Relaxed crystal structures

KNpO3 (Pm-3m), relaxed in r2SCAN:
{"group": "Pm-3m", "cell": {"a": 4.278}, "sites": [["K", "1a", 0, 0, 0], ["Np", "1b", 0.5, 0.5, 0.5], ["O", "3c", 0, 0.5, 0.5]]}

KVO3 (Pbcm), relaxed in r2SCAN:
{"group": "Pbcm", "cell": {"a": 5.185, "b": 10.68, "c": 5.654}, "sites": [["K", "4d", 0.938, 0.396, 0.25], ["V", "4d", 0.4756, 0.1604, 0.25], ["O", "4d", 0.1586, 0.1491, 0.25], ["O", "4d", 0.6058, 0.0212, 0.25], ["O", "4c", 0.5872, 0.25, 0]]}

LiVO3 (C2/c), relaxed in r2SCAN:
{"group": "C2/c", "cell": {"a": 10.225, "b": 8.353, "c": 5.837, "beta": 111.26}, "sites": [["Li", "4e", 0, 0.9206, 0.25], ["Li", "4e", 0, 0.2785, 0.25], ["V", "8f", 0.2852, 0.0954, 0.2643], ["O", "8f", 0.1119, 0.1115, 0.1633], ["O", "8f", 0.3523, 0.2734, 0.2795], ["O", "8f", 0.3527, 0.971, 0.0775]]}

ZnSiO3 (C2/c), relaxed in r2SCAN:
{"group": "C2/c", "cell": {"a": 9.8, "b": 9.205, "c": 5.294, "beta": 111.73}, "sites": [["Zn", "4e", 0, 0.8909, 0.25], ["Zn", "4e", 0, 0.2339, 0.25], ["Si", "8f", 0.3024, 0.0846, 0.2666], ["O", "8f", 0.1231, 0.0864, 0.144], ["O", "8f", 0.3793, 0.2394, 0.3747], ["O", "8f", 0.3552, 0.0265, 0.0263]]}

LiIrO3 (C2/m), relaxed in r2SCAN:
{"group": "C2/m", "cell": {"a": 5.248, "b": 9.008, "c": 5.246, "beta": 112.18}, "sites": [["Ir", "4g", 0, 0.1676, 0], ["Li", "2b", 0, 0.5, 0], ["Li", "2c", 0, 0, 0.5], ["O", "4i", 0.2051, 0, 0.2246], ["O", "8j", 0.2614, 0.3281, 0.2047]]}

LiIrO3 (C2/m), relaxed in r2SCAN:
{"group": "C2/m", "cell": {"a": 5.189, "b": 9.022, "c": 5.243, "beta": 114.51}, "sites": [["Li", "4i", 0.1581, 0, 0.3594], ["Ir", "4g", 0, 0.3335, 0], ["O", "4i", 0.2703, 0, 0.7672], ["O", "8j", 0.2283, 0.3226, 0.7891]]}

PbVO3 (P4mm), relaxed in r2SCAN:
{"group": "P4mm", "cell": {"a": 3.786, "c": 4.768}, "sites": [["Pb", "1a", 0, 0, 0], ["V", "1b", 0.5, 0.5, 0.5683], ["O", "1b", 0.5, 0.5, 0.2235], ["O", "2c", 0.5, 0, 0.6925]]}

PbVO3 (P4/nmm), relaxed in r2SCAN:
{"group": "P4/nmm", "origin": 2, "cell": {"a": 3.746, "c": 21.922}, "sites": [["Pb", "2c", 0.25, 0.25, 0.0764], ["Pb", "2c", 0.25, 0.25, 0.309], ["V", "2c", 0.25, 0.25, 0.8264], ["V", "2c", 0.25, 0.25, 0.5966], ["O", "4f", 0.75, 0.25, 0.1426], ["O", "4f", 0.75, 0.25, 0.374], ["O", "2c", 0.25, 0.25, 0.7523], ["O", "2c", 0.25, 0.25, 0.5257]]}

PbVO3 (P4/nmm), relaxed in r2SCAN:
{"group": "P4/nmm", "origin": 2, "cell": {"a": 3.83, "c": 10.389}, "sites": [["Pb", "2c", 0.25, 0.25, 0.1434], ["V", "2c", 0.25, 0.25, 0.6653], ["O", "4f", 0.75, 0.25, 0.2637], ["O", "2c", 0.25, 0.25, 0.5151]]}

MgVO3 (C2/m), relaxed in r2SCAN:
{"group": "C2/m", "cell": {"a": 12.618, "b": 2.84, "c": 5.776, "beta": 103.2}, "sites": [["Mg", "4i", 0.3476, 0, 0.6738], ["V", "4i", 0.3579, 0, 0.1785], ["O", "4i", 0.8276, 0, 0.9253], ["O", "4i", 0.8258, 0, 0.4006], ["O", "4i", 0.4898, 0, 0.2457]]}

MgVO3 (Cm), relaxed in r2SCAN:
{"group": "Cm", "cell": {"a": 9.72, "b": 2.88, "c": 8.493, "beta": 117.09}, "sites": [["Mg", "2a", 0.3333, 0, 0.4105], ["Mg", "2a", 0.0132, 0, 0.8047], ["V", "2a", 0.9998, 0, 0.2173], ["V", "2a", 0.6752, 0, 0.6146], ["O", "2a", 0.0112, 0, 0.0312], ["O", "2a", 0.3673, 0, 0.1988], ["O", "2a", 0.6663, 0, 0.3637], ["O", "2a", 0.0139, 0, 0.5093], ["O", "2a", 0.3348, 0, 0.6654], ["O", "2a", 0.6566, 0, 0.8032]]}

NiVO3 (C2/m), relaxed in r2SCAN:
{"group": "C2/m", "cell": {"a": 12.4, "b": 2.831, "c": 5.793, "beta": 103.36}, "sites": [["Ni", "4i", 0.3456, 0, 0.6741], ["V", "4i", 0.3604, 0, 0.1799], ["O", "4i", 0.8279, 0, 0.9275], ["O", "4i", 0.8242, 0, 0.398], ["O", "4i", 0.4948, 0, 0.2508]]}

MgVO3 (Cmcm), relaxed in r2SCAN:
{"group": "Cmcm", "cell": {"a": 4.033, "b": 12.297, "c": 4.058}, "sites": [["Mg", "4c", 0, 0.4023, 0.25], ["V", "4c", 0, 0.1055, 0.25], ["O", "4c", 0, 0.2366, 0.25], ["O", "4c", 0, 0.9257, 0.25], ["O", "4c", 0, 0.5794, 0.25]]}

LiVO3 (P21/m), no spin, relaxed in r2SCAN:
{"group": "P2_1/m", "cell": {"a": 8.346, "b": 3.744, "c": 6.58, "beta": 109.19}, "sites": [["Li", "2e", 0.773, 0.75, 0.2052], ["Li", "2e", 0.5774, 0.25, 0.2079], ["V", "2e", 0.0349, 0.25, 0.2215], ["V", "2e", 0.3207, 0.75, 0.2173], ["O", "2e", 0.0554, 0.75, 0.1577], ["O", "2e", 0.2618, 0.25, 0.1586], ["O", "2e", 0.8164, 0.25, 0.1635], ["O", "2e", 0.5058, 0.75, 0.1604], ["O", "2e", 0.1148, 0.25, 0.4767], ["O", "2e", 0.3712, 0.75, 0.4734]]}

CoVO3 (C2/m), relaxed in r2SCAN:
{"group": "C2/m", "cell": {"a": 12.572, "b": 2.854, "c": 5.775, "beta": 104.12}, "sites": [["Co", "4i", 0.3481, 0, 0.6832], ["V", "4i", 0.3599, 0, 0.1802], ["O", "4i", 0.8263, 0, 0.93], ["O", "4i", 0.8259, 0, 0.3966], ["O", "4i", 0.4933, 0, 0.2502]]}

CuVO3 (P21/m), relaxed in r2SCAN:
{"group": "P2_1/m", "cell": {"a": 10.453, "b": 3.63, "c": 6.497, "beta": 117.33}, "sites": [["Cu", "2e", 0.8066, 0.75, 0.2026], ["Cu", "2e", 0.5875, 0.25, 0.2078], ["V", "2e", 0.0737, 0.25, 0.2435], ["V", "2e", 0.3021, 0.75, 0.2054], ["O", "2e", 0.0882, 0.75, 0.1613], ["O", "2e", 0.241, 0.25, 0.1268], ["O", "2e", 0.9132, 0.25, 0.2465], ["O", "2e", 0.4267, 0.75, 0.0977], ["O", "2e", 0.1951, 0.25, 0.5176], ["O", "2e", 0.39, 0.75, 0.4871]]}

CuVO3 (P21/m), no spin, relaxed in r2SCAN:
{"group": "P2_1/m", "cell": {"a": 7.284, "b": 3.525, "c": 9.499, "beta": 110.93}, "sites": [["Cu", "2e", 0.3783, 0.25, 0.9104], ["Cu", "2e", 0.7583, 0.25, 0.41], ["V", "2e", 0.9597, 0.25, 0.1513], ["V", "2e", 0.3308, 0.75, 0.2596], ["O", "2e", 0.0221, 0.75, 0.1202], ["O", "2e", 0.2606, 0.25, 0.199], ["O", "2e", 0.7096, 0.25, 0.033], ["O", "2e", 0.5761, 0.75, 0.2817], ["O", "2e", 0.9449, 0.25, 0.3202], ["O", "2e", 0.3253, 0.75, 0.4296]]}

CuVO3 (C2/m), relaxed in r2SCAN:
{"group": "C2/m", "cell": {"a": 11.975, "b": 2.774, "c": 6.917, "beta": 105}, "sites": [["Cu", "4i", 0.3536, 0, 0.6825], ["V", "4i", 0.3537, 0, 0.1795], ["O", "4i", 0.842, 0, 0.9928], ["O", "4i", 0.8039, 0, 0.3325], ["O", "4i", 0.4927, 0, 0.2836]]}

CuVO3 (C2/m), no spin, relaxed in r2SCAN:
{"group": "C2/m", "cell": {"a": 12.027, "b": 2.782, "c": 7.902, "beta": 124.26}, "sites": [["Cu", "4i", 0.521, 0, 0.3317], ["V", "4i", 0.7354, 0, 0.1756], ["O", "4i", 0.1512, 0, 0.9823], ["O", "4i", 0.3642, 0, 0.3372], ["O", "4i", 0.6485, 0, 0.2765]]}
